Relaxed structures: P63/mmc Co(0001) on P3121 GaPO4(0001)

8 cells of Co(0001) on 2 of GaPO4(0001), with [11-20] along [1-210]; the film is strained by −1.8% and −1.8% in the plane and +2.0% along its normal. The learned potential PET-MAD placed the film on the substrate, for up to three pairs of terminations. DFT then relaxed up to 6 Å on each side of the interface, with the rest of the substrate held and the rest of the film rigid, and the same atoms of each slab alone.

The interface (Co48Ga12O48P12), relaxed in r2SCAN+rVV10:
120
Lattice="2.4212 4.1936 0 -7.2635 4.1936 0 0 0 48" pbc="T T F"
O -1.464 2.099 7.451
O -3.895 6.525 7.704
O 0.728 1.826 8.733
P -0.837 1.949 8.75
Ga -5.223 7.281 8.719
O -1.665 5.71 8.819
P -3.115 5.874 8.91
O -3.901 4.631 9.375
O 1.206 4.619 9.391
O -1.217 2.87 9.935
O -3.678 7.025 10.012
Ga -0.253 4.249 10.629
Ga -5.021 4.179 10.72
O -6.046 5.518 11.403
O -1.23 5.543 11.403
O 0.737 3.635 12.108
O -4.097 3.656 12.201
P -3.514 2.301 12.59
P 1.329 2.301 12.59
O -2.047 2.497 12.983
O -4.468 6.691 12.983
O 0.598 1.702 13.796
O -1.823 5.895 13.796
Ga -1.096 1.898 14.429
Ga -3.517 6.092 14.429
O -4.194 4.527 15.062
O 0.649 4.527 15.062
O -1.139 3.021 15.875
O -3.56 7.215 15.875
P -5.078 4.194 16.268
P -0.236 4.194 16.268
O -5.982 5.366 16.66
O -1.139 5.366 16.66
O -4.194 3.86 17.473
O 0.649 3.86 17.473
Ga -3.517 2.295 18.106
Ga 1.325 2.295 18.106
O -1.823 2.492 18.739
O -4.244 6.685 18.739
O 0.374 1.696 19.552
O -2.047 5.89 19.552
P -1.093 1.893 19.945
P -3.514 6.086 19.945
O -4.077 4.718 20.338
O 0.765 4.718 20.338
O -1.246 2.825 21.151
O -3.667 7.018 21.151
Ga -5.071 4.194 21.783
Ga -0.229 4.194 21.783
O -6.089 5.562 22.416
O -1.246 5.562 22.416
O -4.077 3.67 23.23
O 0.765 3.67 23.23
P -3.516 2.302 23.628
P -5.904 6.501 23.613
O -2.035 2.476 24.019
O -4.432 6.703 23.969
O 0.661 1.689 24.837
O -1.833 5.939 24.848
Ga -1.061 1.754 25.377
Ga -3.504 6.298 25.497
O 0.83 4.295 25.927
O -4.049 4.777 26.29
O -3.67 7.632 26.706
O -1.072 2.932 26.874
P 0.008 4.07 27.211
P -5.014 4.297 27.389
O -0.809 5.34 27.476
O -5.667 5.357 28.239
O -4.145 3.412 28.319
Ga -2.434 2.562 28.445
O 0.878 3.701 28.372
Co -5.516 5.468 30.208
Co 0.555 3.412 30.301
Co -4.304 3.35 30.404
Co -0.668 1.302 30.506
Co -1.848 3.362 30.538
Co -3.078 5.445 30.522
Co -4.292 7.549 30.519
Co -0.681 5.446 30.568
Co -3.101 2.691 32.445
Co -0.647 2.685 32.438
Co -6.699 4.784 32.38
Co -4.326 4.775 32.355
Co 0.559 4.752 32.426
Co -5.527 6.858 32.353
Co -3.081 6.868 32.43
Co -1.887 4.767 32.471
Co -0.64 1.266 34.471
Co -4.28 3.371 34.485
Co -1.848 3.361 34.49
Co 0.575 3.363 34.489
Co -5.484 5.466 34.466
Co -3.072 5.466 34.488
Co -0.64 5.464 34.486
Co -4.282 7.564 34.459
Co -3.068 2.671 36.463
Co -0.647 2.671 36.463
Co -6.7 4.767 36.463
Co -4.278 4.767 36.463
Co -1.857 4.767 36.463
Co 0.564 4.767 36.463
Co -5.489 6.864 36.463
Co -3.068 6.864 36.463
Co -0.647 1.273 38.505
Co -4.278 3.369 38.505
Co -1.857 3.369 38.505
Co 0.564 3.369 38.505
Co -5.489 5.466 38.505
Co -3.068 5.466 38.505
Co -0.647 5.466 38.505
Co -4.278 7.563 38.505
Co -3.068 2.671 40.546
Co -0.647 2.671 40.546
Co -6.7 4.767 40.546
Co -4.278 4.767 40.546
Co -1.857 4.767 40.546
Co 0.564 4.767 40.546
Co -5.489 6.864 40.546
Co -3.068 6.864 40.546

The strained slab of P63/mmc Co(0001) alone (Co48), relaxed in r2SCAN+rVV10:
48
Lattice="2.4212 4.1936 0 -7.2635 4.1936 0 0 0 24" pbc="T T F"
Co -0.635 1.294 6.983
Co -4.267 3.391 6.983
Co -1.846 3.391 6.983
Co 0.575 3.391 6.983
Co -5.478 5.487 6.983
Co -3.057 5.487 6.983
Co -0.635 5.487 6.983
Co -4.267 7.584 6.983
Co -3.068 2.699 8.936
Co -0.647 2.699 8.936
Co -6.7 4.795 8.936
Co -4.279 4.795 8.936
Co -1.858 4.795 8.936
Co 0.563 4.795 8.936
Co -5.49 6.892 8.936
Co -3.068 6.892 8.936
Co -0.633 1.293 11.02
Co -4.265 3.389 11.02
Co -1.844 3.389 11.02
Co 0.577 3.389 11.02
Co -5.476 5.486 11.02
Co -3.055 5.486 11.02
Co -0.633 5.486 11.02
Co -4.265 7.583 11.02
Co -3.06 2.693 13.021
Co -0.639 2.693 13.021
Co -6.691 4.79 13.021
Co -4.27 4.79 13.021
Co -1.849 4.79 13.021
Co 0.572 4.79 13.021
Co -5.481 6.887 13.021
Co -3.06 6.887 13.021
Co -0.639 1.296 15.062
Co -4.27 3.392 15.062
Co -1.849 3.392 15.062
Co 0.572 3.392 15.062
Co -5.481 5.489 15.062
Co -3.06 5.489 15.062
Co -0.639 5.489 15.062
Co -4.27 7.586 15.062
Co -3.06 2.693 17.104
Co -0.639 2.693 17.104
Co -6.691 4.79 17.104
Co -4.27 4.79 17.104
Co -1.849 4.79 17.104
Co 0.572 4.79 17.104
Co -5.481 6.887 17.104
Co -3.06 6.887 17.104
